Relaxed point defects in Ba3TaAs3O (Pnma)

Each is one defect in a periodic cell, named by the atoms that it adds and removes. Nearby atoms may have rearranged, and its site needn't be the most stable one. Unless it was free, the lattice is the bulk crystal's, which may come from another functional.

Ge in place of one Ta atom (As24Ba24GeO8Ta7, charge -1), loosely relaxed in r2SCAN+rVV10:
64
Lattice="6.7468 -11.1126 0 -6.7468 -11.1126 0 0 0 -13.4978" pbc="T T T"
Ta -4.468 -13.896 -12.881
Ta 2.279 -13.886 -12.879
O -2.604 -13.896 -12.786
O 4.143 -13.885 -12.785
As 1.599 -16.041 -11.894
As -5.151 -11.742 -11.898
As 1.596 -11.719 -11.911
As 1.597 -4.951 -11.913
Ba 1.533 -8.336 -11.757
Ba 1.542 -19.448 -11.692
Ba -1.716 -16.164 -11.725
Ba -1.725 -11.628 -11.726
Ba 5.032 -11.618 -11.724
As -1.819 -8.335 -11.689
As 4.914 -8.335 -11.708
Ba -1.724 -5.04 -11.724
As 1.52 -19.448 -8.552
Ba 1.642 -16.21 -8.457
Ba -5.102 -11.573 -8.456
Ba 1.656 -11.624 -8.516
Ba -1.872 -8.333 -8.466
As 1.545 -8.336 -8.543
Ba 1.652 -5.048 -8.516
As -1.792 -16.038 -8.368
As -1.771 -11.718 -8.369
As 4.967 -11.739 -8.368
Ba 4.953 -8.332 -8.442
As -1.778 -4.951 -8.368
O 0.756 -13.885 -7.473
O 0.756 -2.786 -7.473
Ta -1.106 -13.882 -7.385
Ta -1.107 -2.787 -7.386
Ge 1.088 -19.448 -6.142
Ta 1.106 -8.335 -6.123
O -0.785 -19.447 -6.046
O -0.76 -8.334 -6.024
As 1.771 -17.31 -5.152
As 1.786 -10.507 -5.158
As 1.789 -6.167 -5.156
As -4.981 -10.475 -5.149
Ba -1.582 -17.221 -5.001
Ba 1.828 -13.954 -5.022
As -1.568 -13.88 -4.97
Ba -4.92 -13.833 -5.023
Ba -1.665 -10.598 -4.979
Ba 5.163 -10.56 -5
Ba -1.664 -6.068 -4.98
As -1.568 -2.788 -4.971
Ba 1.714 -17.195 -1.769
As -4.92 -13.884 -1.802
Ba -1.533 -13.895 -1.756
As 1.827 -13.893 -1.799
Ba -5.032 -10.586 -1.769
Ba 1.728 -10.601 -1.795
Ba 1.729 -6.067 -1.794
Ba -1.533 -2.77 -1.756
As -1.602 -17.279 -1.591
As -1.589 -10.497 -1.584
As 5.148 -10.502 -1.59
As -1.592 -6.169 -1.583
O -4.135 -8.334 -0.697
O 2.604 -8.334 -0.726
Ta -2.272 -8.334 -0.607
Ta 4.469 -8.334 -0.623

Ge in place of one Ta atom (As24Ba24GeO8Ta7, charge +1, atomic moments summing to 0.9 μB), loosely relaxed in r2SCAN+rVV10:
64
Lattice="6.7468 -11.1126 0 -6.7468 -11.1126 0 0 0 -13.4978" pbc="T T T"
Ta -4.471 -13.89 -12.894
Ta 2.276 -13.892 -12.892
O -2.611 -13.89 -12.781
O 4.137 -13.89 -12.779
As 1.59 -16.058 -11.917
As -5.161 -11.727 -11.917
As 1.585 -11.735 -11.917
As 1.587 -4.936 -11.918
Ba 1.524 -8.336 -11.774
Ba 1.538 -19.449 -11.72
Ba -1.734 -16.161 -11.719
Ba -1.724 -11.628 -11.714
Ba 5.013 -11.619 -11.719
As -1.834 -8.338 -11.681
As 4.917 -8.334 -11.695
Ba -1.725 -5.041 -11.714
As 1.527 -19.446 -8.501
Ba 1.625 -16.15 -8.539
Ba -5.122 -11.632 -8.537
Ba 1.646 -11.618 -8.533
Ba -1.848 -8.332 -8.46
As 1.535 -8.335 -8.549
Ba 1.645 -5.053 -8.532
As -1.792 -16.037 -8.355
Ba 4.896 -8.332 -8.428
As -1.804 -11.714 -8.331
As 4.961 -11.742 -8.35
As -1.806 -4.953 -8.337
O 0.751 -13.877 -7.475
O 0.751 -2.794 -7.474
Ta -1.11 -13.881 -7.369
Ta -1.11 -2.789 -7.368
Ge 1.005 -19.449 -6.122
Ta 1.113 -8.335 -6.131
O -0.851 -19.447 -6.018
O -0.748 -8.334 -6.016
As 1.792 -17.341 -5.218
As 1.792 -10.506 -5.166
As -4.954 -10.443 -5.217
As 1.794 -6.166 -5.163
Ba -1.633 -17.21 -4.986
Ba -4.9 -13.884 -5.038
As -1.552 -13.881 -4.957
Ba 1.846 -13.9 -5.038
Ba 5.116 -10.571 -4.986
As -1.554 -2.788 -4.956
Ba -1.605 -10.598 -4.94
Ba -1.606 -6.069 -4.94
Ba 1.741 -17.179 -1.763
As -4.903 -13.878 -1.815
As 1.848 -13.899 -1.813
Ba -5.008 -10.602 -1.764
Ba 1.743 -10.601 -1.793
Ba 1.745 -6.068 -1.792
Ba -1.512 -13.892 -1.732
Ba -1.512 -2.773 -1.731
As -1.572 -17.284 -1.595
As -1.581 -10.493 -1.575
As 5.176 -10.494 -1.6
As -1.579 -6.176 -1.569
O -4.14 -8.335 -0.7
O 2.627 -8.335 -0.729
Ta -2.277 -8.335 -0.598
Ta 4.488 -8.334 -0.617

Ge in place of one Ta atom (As24Ba24GeO8Ta7, atomic moments summing to 0.4 μB), loosely relaxed in r2SCAN+rVV10:
64
Lattice="6.7468 -11.1126 0 -6.7468 -11.1126 0 0 0 -13.4978" pbc="T T T"
Ta -4.476 -13.898 -12.887
Ta 2.271 -13.884 -12.887
O -2.613 -13.896 -12.784
O 4.134 -13.884 -12.784
As 1.59 -16.042 -11.901
As -5.16 -11.742 -11.9
As 1.586 -11.727 -11.908
As 1.589 -4.945 -11.91
Ba 1.521 -8.336 -11.769
Ba 1.524 -19.449 -11.712
Ba -1.73 -16.164 -11.723
Ba -1.729 -11.629 -11.719
Ba 5.017 -11.614 -11.722
As -1.832 -8.338 -11.684
As 4.902 -8.332 -11.708
Ba -1.729 -5.04 -11.72
As 1.508 -19.445 -8.57
Ba 1.625 -16.196 -8.496
Ba -5.118 -11.584 -8.493
Ba 1.643 -11.622 -8.521
Ba -1.886 -8.332 -8.459
As 1.53 -8.334 -8.546
Ba 1.641 -5.046 -8.522
As -1.797 -16.035 -8.361
As -1.788 -11.716 -8.352
As 4.958 -11.74 -8.357
Ba 4.928 -8.331 -8.449
As -1.797 -4.947 -8.355
O 0.748 -13.887 -7.47
O 0.747 -2.781 -7.469
Ta -1.115 -13.881 -7.375
Ta -1.115 -2.786 -7.374
Ge 1.057 -19.448 -6.19
O -0.811 -19.446 -6.055
Ta 1.096 -8.335 -6.13
O -0.768 -8.334 -6.02
As 1.782 -10.503 -5.158
As 1.783 -6.167 -5.158
As 1.777 -17.357 -5.149
As -4.973 -10.427 -5.146
Ba -1.609 -17.228 -4.991
As -1.573 -13.886 -4.963
Ba 1.827 -13.937 -5.03
Ba -4.919 -13.847 -5.031
Ba -1.642 -10.602 -4.962
Ba 5.138 -10.551 -4.988
Ba -1.642 -6.064 -4.962
As -1.573 -2.779 -4.962
Ba 1.719 -17.186 -1.756
As -4.918 -13.883 -1.807
As 1.829 -13.896 -1.806
Ba -5.029 -10.595 -1.755
Ba 1.732 -10.603 -1.793
Ba 1.732 -6.065 -1.793
Ba -1.529 -13.896 -1.743
Ba -1.529 -2.768 -1.743
As -1.591 -17.28 -1.59
As -1.59 -10.496 -1.581
As 5.157 -10.497 -1.59
As -1.592 -6.17 -1.578
O -4.139 -8.334 -0.7
O 2.606 -8.334 -0.731
Ta -2.277 -8.334 -0.601
Ta 4.47 -8.333 -0.622
